Relaxed structures: P63mc Ru7B3(0001) on Fm-3m Al(111)

1 cell of Ru7B3(0001) on 7 of Al(111), with [2-1-10] along [2-31]; the film is strained by −0.2% and −0.2% in the plane and +0.2% along its normal. The learned potential PET-MAD placed the film on the substrate, for up to three pairs of terminations. DFT then relaxed up to 6 Å on each side of the interface, with the rest of the substrate held and the rest of the film rigid, and the same atoms of each slab alone.

The interface (42 Al, 15 B and 35 Ru atoms), relaxed in r2SCAN+rVV10:
92
Lattice="-1.4063 7.3076 0 -5.6254 -4.8717 0 0 0 38.4" pbc="T T F"
Al -5.627 -1.633 7.362
Al -2.814 -1.633 7.362
Al -4.221 0.803 7.362
Al -1.408 0.803 7.362
Al -5.627 3.239 7.362
Al -2.814 3.239 7.362
Al -1.408 5.675 7.362
Al -5.624 -3.252 9.68
Al -4.217 -0.816 9.68
Al -1.405 -0.816 9.68
Al -5.624 1.62 9.68
Al -2.811 1.62 9.68
Al -4.217 4.056 9.68
Al -1.405 4.056 9.68
Al -4.219 -2.436 11.976
Al -5.625 0 11.976
Al -2.813 0 11.976
Al 0 0 11.976
Al -4.219 2.436 11.976
Al -1.406 2.436 11.976
Al -2.813 4.872 11.976
Al -5.625 -1.624 14.273
Al -2.813 -1.624 14.273
Al -4.219 0.812 14.273
Al -1.406 0.812 14.273
Al -5.625 3.248 14.273
Al -2.813 3.248 14.273
Al -1.406 5.684 14.273
Al -4.181 4.082 16.546
Al -5.666 -3.222 16.551
Al -1.398 -0.865 16.565
Al -4.27 -0.804 16.566
Al -5.627 1.574 16.551
Al -2.776 1.658 16.563
Al -1.41 4.055 17.154
Al -4.295 -2.516 18.735
Al -2.813 0 18.743
Al -6.918 2.405 18.737
Al -4.244 2.545 18.738
Al -5.529 -0.25 19.546
Al -2.645 5.079 19.548
Al -1.667 2.476 19.552
Ru -3.373 -1.501 20.73
Ru -1.232 0.264 20.727
Ru -3.834 1.232 20.729
Ru -5.624 3.248 20.799
Ru -5.96 -2.013 21.646
Ru -6.528 0.713 21.639
Ru -2.977 3.732 21.64
B -4.637 -0.306 21.987
B -2.166 1.731 21.984
B -3.042 5.878 21.985
Ru -3.697 -2.581 23.092
Ru -2.811 -0.002 23.131
Ru -0.138 0.522 23.091
Ru -4.602 2.054 23.092
Ru -5.483 -0.503 23.922
Ru -1.912 2.562 23.924
Ru -2.449 5.245 23.921
B -5.424 -2.645 24.359
B -6.248 1.494 24.358
B -3.797 3.581 24.361
Ru -3.335 -1.509 25.43
Ru -1.247 0.3 25.43
Ru -3.855 1.204 25.43
Ru -5.628 3.245 25.494
Ru -6.007 -2 26.272
Ru -6.515 0.668 26.27
Ru -2.949 3.766 26.273
B -4.627 -0.348 26.704
B -2.206 1.745 26.705
B -3.011 5.91 26.704
Ru -3.687 -2.526 27.779
Ru -0.189 0.501 27.779
Ru -4.561 2.018 27.779
Ru -2.814 -0.001 27.878
Ru -5.449 -0.51 28.68
Ru -1.933 2.534 28.68
Ru -2.46 5.278 28.682
B -5.42 -2.675 28.977
B -6.225 1.511 28.978
B -3.819 3.593 28.976
Ru -5.621 3.247 30.147
Ru -3.36 -1.586 30.211
Ru -1.162 0.316 30.213
Ru -3.906 1.265 30.211
Ru -5.977 -2.027 30.843
Ru -6.502 0.701 30.845
Ru -2.981 3.752 30.843
B -4.712 -0.368 31.072
B -2.172 1.83 31.069
B -2.946 5.841 31.071

The strained slab of P63mc Ru7B3(0001) alone (15 B and 35 Ru atoms), relaxed in r2SCAN+rVV10:
50
Lattice="-1.4063 7.3076 0 -5.6254 -4.8717 0 0 0 24" pbc="T T F"
Ru -3.361 -1.579 6.861
Ru -1.177 0.312 6.856
Ru -3.906 1.258 6.856
Ru -5.627 3.247 7.06
Ru -6.039 -1.966 7.828
Ru -6.535 0.625 7.831
Ru -2.902 3.768 7.829
B -4.642 -0.353 7.916
B -2.206 1.754 7.914
B -3.002 5.899 7.916
Ru -3.709 -2.585 9.143
Ru -2.814 -0.004 9.141
Ru -0.132 0.513 9.14
Ru -4.603 2.062 9.139
Ru -5.454 -0.513 10.03
Ru -1.936 2.535 10.028
Ru -2.462 5.272 10.031
B -5.436 -2.662 10.428
B -6.235 1.489 10.422
B -3.806 3.595 10.427
Ru -3.329 -1.485 11.477
Ru -1.276 0.294 11.474
Ru -3.838 1.184 11.474
Ru -5.628 3.24 11.551
Ru -6.008 -2.001 12.334
Ru -6.517 0.667 12.332
Ru -2.95 3.766 12.335
B -4.629 -0.349 12.766
B -2.208 1.744 12.767
B -3.013 5.909 12.766
Ru -3.689 -2.526 13.841
Ru -0.191 0.501 13.841
Ru -4.562 2.017 13.841
Ru -2.816 -0.001 13.94
Ru -5.451 -0.511 14.742
Ru -1.934 2.533 14.742
Ru -2.462 5.277 14.744
B -5.422 -2.676 15.039
B -6.227 1.51 15.04
B -3.821 3.593 15.038
Ru -5.622 3.246 16.209
Ru -3.362 -1.587 16.273
Ru -1.164 0.315 16.275
Ru -3.907 1.264 16.273
Ru -5.979 -2.028 16.905
Ru -6.504 0.701 16.907
Ru -2.982 3.751 16.905
B -4.714 -0.369 17.134
B -2.174 1.829 17.131
B -2.948 5.84 17.133

The interface (42 Al, 15 B and 35 Ru atoms), relaxed in r2SCAN+rVV10:
92
Lattice="-1.4063 7.3076 0 -5.6254 -4.8717 0 0 0 38.4" pbc="T T F"
Al -5.627 -1.633 7.25
Al -2.814 -1.633 7.25
Al -4.221 0.803 7.25
Al -1.408 0.803 7.25
Al -5.627 3.239 7.25
Al -2.814 3.239 7.25
Al -1.408 5.675 7.25
Al -5.624 -3.252 9.568
Al -4.217 -0.816 9.568
Al -1.405 -0.816 9.568
Al -5.624 1.62 9.568
Al -2.811 1.62 9.568
Al -4.217 4.056 9.568
Al -1.405 4.056 9.568
Al -4.219 -2.436 11.865
Al -5.625 0 11.865
Al -2.813 0 11.865
Al 0 0 11.865
Al -4.219 2.436 11.865
Al -1.406 2.436 11.865
Al -2.813 4.872 11.865
Al -5.625 -1.624 14.161
Al -2.813 -1.624 14.161
Al -4.219 0.812 14.161
Al -1.406 0.812 14.161
Al -5.625 3.248 14.161
Al -2.813 3.248 14.161
Al -1.406 5.684 14.161
Al -1.351 -0.729 16.359
Al -5.581 1.531 16.363
Al -1.511 4.058 16.36
Al -5.663 -3.129 16.616
Al -4.102 -0.843 16.619
Al -4.302 3.968 16.62
Al -2.812 1.62 16.795
Al -5.894 -0.37 18.611
Al -6.575 2.392 18.611
Al -2.999 5.289 18.612
Al -4.22 -2.434 19.267
Al -3.326 0.152 19.302
Al -1.28 1.917 19.297
Al -3.835 2.806 19.299
Ru -1.138 -0.416 20.468
Ru -5.418 1.196 20.47
Ru -1.882 4.094 20.47
B -4.971 -4.117 20.863
B -5.296 -0.939 20.864
B -3.789 5.062 20.863
Ru -4.216 -2.434 21.867
Ru -3.392 0.046 21.934
Ru -1.149 1.911 21.93
Ru -3.89 2.919 21.933
Ru -5.987 -0.379 22.771
Ru -6.52 2.313 22.772
Ru -2.965 5.378 22.773
B -1.632 0.236 23.139
B -4.605 1.302 23.14
B -2.194 3.339 23.136
Ru -5.803 -2.739 24.305
Ru -3.692 -0.913 24.306
Ru -2.814 1.626 24.317
Ru -4.57 3.655 24.305
Ru -1.045 -0.413 25.123
Ru -5.464 1.114 25.123
Ru -1.933 4.175 25.12
B -5.438 -1.028 25.522
B -6.235 3.117 25.522
B -3.8 5.224 25.524
Ru -4.221 -2.433 26.65
Ru -3.329 0.13 26.636
Ru -1.262 1.924 26.634
Ru -3.849 2.822 26.633
Ru -5.985 -0.394 27.477
Ru -6.508 2.323 27.476
Ru -2.975 5.385 27.478
B -1.577 0.201 27.9
B -4.665 1.269 27.896
B -2.196 3.408 27.899
Ru -2.815 1.623 28.948
Ru -5.707 -2.72 28.963
Ru -3.721 -1.005 28.965
Ru -4.629 3.724 28.964
Ru -1.04 -0.419 29.852
Ru -5.465 1.115 29.852
Ru -1.927 4.18 29.852
B -5.503 -0.945 30.532
B -6.265 3.013 30.525
B -3.692 5.247 30.534
Ru -3.301 0.207 31.109
Ru -1.336 1.909 31.108
Ru -3.785 2.753 31.107
Ru -4.22 -2.439 31.183

The strained slab of P63mc Ru7B3(0001) alone (15 B and 35 Ru atoms), relaxed in r2SCAN+rVV10:
50
Lattice="-1.4063 7.3076 0 -5.6254 -4.8717 0 0 0 24" pbc="T T F"
B -4.825 -4.17 6.939
B -2.423 -2.09 6.938
B -5.426 -1.05 6.938
Ru -1.005 -0.471 6.863
Ru -5.538 1.099 6.862
Ru -1.909 4.247 6.86
Ru -3.404 -0.07 7.703
Ru -1.065 1.962 7.712
Ru -3.986 2.974 7.714
Ru -4.225 -2.437 8.002
Ru -5.989 -0.402 8.953
B -1.648 0.268 8.977
B -4.577 1.282 8.977
Ru -6.513 2.326 8.953
B -2.232 3.315 8.982
Ru -2.985 5.378 8.952
Ru -5.881 -2.756 10.204
Ru -3.672 -0.842 10.204
Ru -2.82 1.625 10.195
Ru -4.529 3.598 10.204
Ru -1.068 -0.397 11.099
Ru -5.443 1.12 11.099
Ru -1.944 4.15 11.101
B -4.826 -4.168 11.434
B -2.423 -2.088 11.433
B -5.427 -1.047 11.43
Ru -4.225 -2.432 12.585
Ru -3.334 0.131 12.57
Ru -1.267 1.926 12.568
Ru -3.853 2.824 12.567
Ru -5.989 -0.393 13.411
Ru -6.512 2.325 13.41
Ru -2.98 5.386 13.412
B -1.582 0.203 13.834
B -4.669 1.271 13.83
B -2.2 3.409 13.834
Ru -5.711 -2.718 14.897
Ru -3.726 -1.004 14.899
Ru -2.819 1.625 14.883
Ru -4.633 3.726 14.899
Ru -1.044 -0.417 15.787
Ru -5.469 1.116 15.787
Ru -1.931 4.181 15.786
B -5.507 -0.944 16.466
B -6.27 3.014 16.459
B -3.696 5.248 16.469
Ru -3.305 0.209 17.043
Ru -1.341 1.91 17.042
Ru -3.79 2.755 17.042
Ru -4.224 -2.438 17.117
